Relaxed crystal structures

ScCo4B4 (P42/nmc), relaxed in r2SCAN:
{"group": "P4_2/nmc", "origin": 1, "cell": {"a": 4.929, "c": 6.775}, "sites": [["Sc", "2b", 0, 0, 0.5], ["Co", "8g", 0, 0.2461, 0.1373], ["B", "8g", 0, 0.3234, 0.8411]]}

WReCo2B2 (Pmn21), relaxed in r2SCAN:
{"group": "Pmn2_1", "cell": {"a": 3.214, "b": 5.679, "c": 6.523}, "sites": [["W", "2a", 0, 0.7774, 0.673], ["Re", "2a", 0, 0.2797, 0.8301], ["Co", "2a", 0, 0.8977, 0.0563], ["Co", "2a", 0, 0.3927, 0.4439], ["B", "2a", 0, 0.5267, 0.1267], ["B", "2a", 0, 0.0201, 0.3733]]}

VReCo2B2 (Pmn21), relaxed in r2SCAN:
{"group": "Pmn2_1", "cell": {"a": 3.152, "b": 5.618, "c": 6.441}, "sites": [["V", "2a", 0, 0.7781, 0.673], ["Re", "2a", 0, 0.2774, 0.8302], ["Co", "2a", 0, 0.9011, 0.057], ["Co", "2a", 0, 0.3878, 0.4384], ["B", "2a", 0, 0.5206, 0.1256], ["B", "2a", 0, 0.0205, 0.3704]]}

UCo2B2 (I4/mmm), relaxed in r2SCAN:
{"group": "I4/mmm", "cell": {"a": 3.539, "c": 9.191}, "sites": [["U", "2a", 0, 0, 0], ["Co", "4d", 0, 0.5, 0.25], ["B", "4e", 0, 0, 0.3557]]}
